Relaxed surfaces of MnSe (F-43m)

Miller indices refer to the conventional cell with roughly a = 5.8 Å. A slab's termination, or an adsorbate's site, needn't be the most stable one. Unless it was free, the lattice is the bulk crystal's, which may come from another functional.

A (110) slab (12 Mn and 12 Se atoms), relaxed in r2SCAN:
24
Lattice="7.167 0 0 2.425 6.7442 0 0 0 24.5855" pbc="T T F"
Se 3.625 2.557 6.982
Se 8.421 5.93 6.982
Mn 3.878 0.234 7.696
Mn 1.507 3.606 7.696
Mn 4.717 3.295 9.106
Mn 9.513 6.667 9.106
Se 7.099 2.457 9.248
Se 4.728 5.829 9.248
Se 3.522 2.474 11.216
Se 8.318 5.846 11.216
Mn 8.297 3.312 11.313
Mn 5.926 6.684 11.313
Mn 4.714 3.312 13.273
Mn 9.51 6.684 13.273
Se 7.105 2.474 13.37
Se 4.734 5.846 13.37
Se 3.515 2.457 15.338
Se 8.311 5.829 15.338
Mn 8.3 3.295 15.479
Mn 5.929 6.667 15.479
Mn 0.295 0.234 16.89
Mn 5.091 3.606 16.89
Se 7.208 2.557 17.603
Se 4.838 5.93 17.603

A (331) slab (32 Mn and 32 Se atoms), relaxed in r2SCAN with the first 32 atoms held:
64
Lattice="8.2444 0 0 0 18.0651 0 0 0 23.9792" pbc="T T F"
Mn 0 3.827 9.816
Mn 4.122 3.827 9.816
Mn 2.061 12.859 9.816
Mn 6.183 12.859 9.816
Se 2.061 5.254 10.15
Se 6.183 5.254 10.15
Se 0 14.287 10.15
Se 4.122 14.287 10.15
Mn 2.061 0.503 11.153
Mn 6.183 0.503 11.153
Mn 0 9.535 11.153
Mn 4.122 9.535 11.153
Se 0 1.93 11.488
Se 4.122 1.93 11.488
Se 2.061 10.962 11.488
Se 6.183 10.962 11.488
Mn 2.061 6.211 12.491
Mn 6.183 6.211 12.491
Mn 0 15.243 12.491
Mn 4.122 15.243 12.491
Se 0 7.638 12.826
Se 4.122 7.638 12.826
Se 2.061 16.67 12.826
Se 6.183 16.67 12.826
Mn 0 2.886 13.829
Mn 4.122 2.886 13.829
Mn 2.061 11.919 13.829
Mn 6.183 11.919 13.829
Se 2.061 4.313 14.164
Se 6.183 4.313 14.164
Se 0 13.346 14.164
Se 4.122 13.346 14.164
Se 4.089 3.128 7.406
Se 8.211 3.128 7.406
Se 2.095 12.16 7.406
Se 6.217 12.16 7.406
Mn 2.009 1.945 7.967
Mn 6.131 1.945 7.967
Mn 0.052 10.977 7.967
Mn 4.174 10.977 7.967
Se 4.054 8.604 8.75
Se 8.177 8.604 8.75
Se 2.129 17.637 8.75
Se 6.251 17.637 8.75
Mn 1.973 7.655 9.769
Mn 6.095 7.655 9.769
Mn 0.088 16.687 9.769
Mn 4.21 16.687 9.769
Mn 4.075 8.752 15.297
Mn 8.198 8.752 15.297
Mn 2.108 17.785 15.297
Mn 6.23 17.785 15.297
Se 0.031 1.075 15.471
Se 4.153 1.075 15.471
Se 2.03 10.108 15.471
Se 6.153 10.108 15.471
Mn 2.058 5.946 16.075
Mn 6.181 5.946 16.075
Mn 0.003 14.979 16.075
Mn 4.125 14.979 16.075
Se 4.105 6.877 16.97
Se 8.228 6.877 16.97
Se 2.078 15.909 16.97
Se 6.2 15.909 16.97

A (100) slab (12 Mn and 12 Se atoms), relaxed in r2SCAN:
24
Lattice="5.8297 0 0 0 5.8297 0 0 0 31.8685" pbc="T T F"
Se 4.419 1.335 8.638
Se 1.411 4.494 8.638
Mn 2.915 2.915 9.669
Mn 0 2.915 9.928
Mn 2.915 0 10.04
Se 1.495 1.516 11.543
Se 4.335 4.314 11.543
Mn 0 0 12.946
Mn 2.915 2.915 13.079
Se 4.398 1.437 14.474
Se 1.431 4.392 14.474
Mn 2.915 0 15.933
Mn 0 2.915 15.95
Se 1.437 1.431 17.41
Se 4.392 4.398 17.41
Mn 2.915 2.915 18.805
Mn 0 0 18.938
Se 4.314 1.495 20.34
Se 1.516 4.335 20.34
Mn 0 2.915 21.844
Mn 2.915 0 21.955
Mn 2.915 2.915 22.214
Se 1.336 1.411 23.246
Se 4.493 4.418 23.246

A (211) slab (20 Mn and 20 Se atoms), relaxed in r2SCAN with the first 12 atoms held:
40
Lattice="8.2444 0 0 4.1222 10.1165 0 0 0 26.2248" pbc="T T F"
Se 4.122 0.907 11.918
Se 8.244 0.907 11.918
Mn 4.122 3.436 11.918
Mn 8.244 3.436 11.918
Se 2.061 4.285 13.112
Se 6.183 4.285 13.112
Mn 6.183 6.815 13.112
Mn 10.306 6.815 13.112
Mn 4.122 0.077 14.307
Mn 8.244 0.077 14.307
Se 4.122 7.664 14.307
Se 8.244 7.664 14.307
Se 4.083 7.414 7.005
Mn 4.144 9.652 7.793
Se 6.073 0.682 8.243
Se 2.204 0.668 8.256
Mn 2.056 2.95 8.988
Mn 6.142 2.954 8.965
Mn 4.124 6.815 9.289
Se 4.109 4.253 9.524
Se 8.226 4.262 9.474
Mn 8.252 6.712 9.997
Mn 2.068 0.063 10.641
Mn 6.173 0.074 10.645
Se 6.107 7.642 10.729
Se 10.387 7.652 10.735
Mn 2.156 3.552 15.518
Mn 6.012 3.611 15.519
Se 2.043 0.926 15.606
Se 6.215 0.924 15.613
Se 8.23 4.302 16.554
Mn 8.217 6.848 16.74
Mn 4.052 6.663 16.751
Se 4.069 4.158 16.887
Mn 8.214 1.93 17.01
Mn 5.858 9.587 17.74
Mn 10.884 9.613 17.677
Se 6.164 7.249 18.038
Se 10.265 7.348 18.056
Se 8.319 0.709 19.109
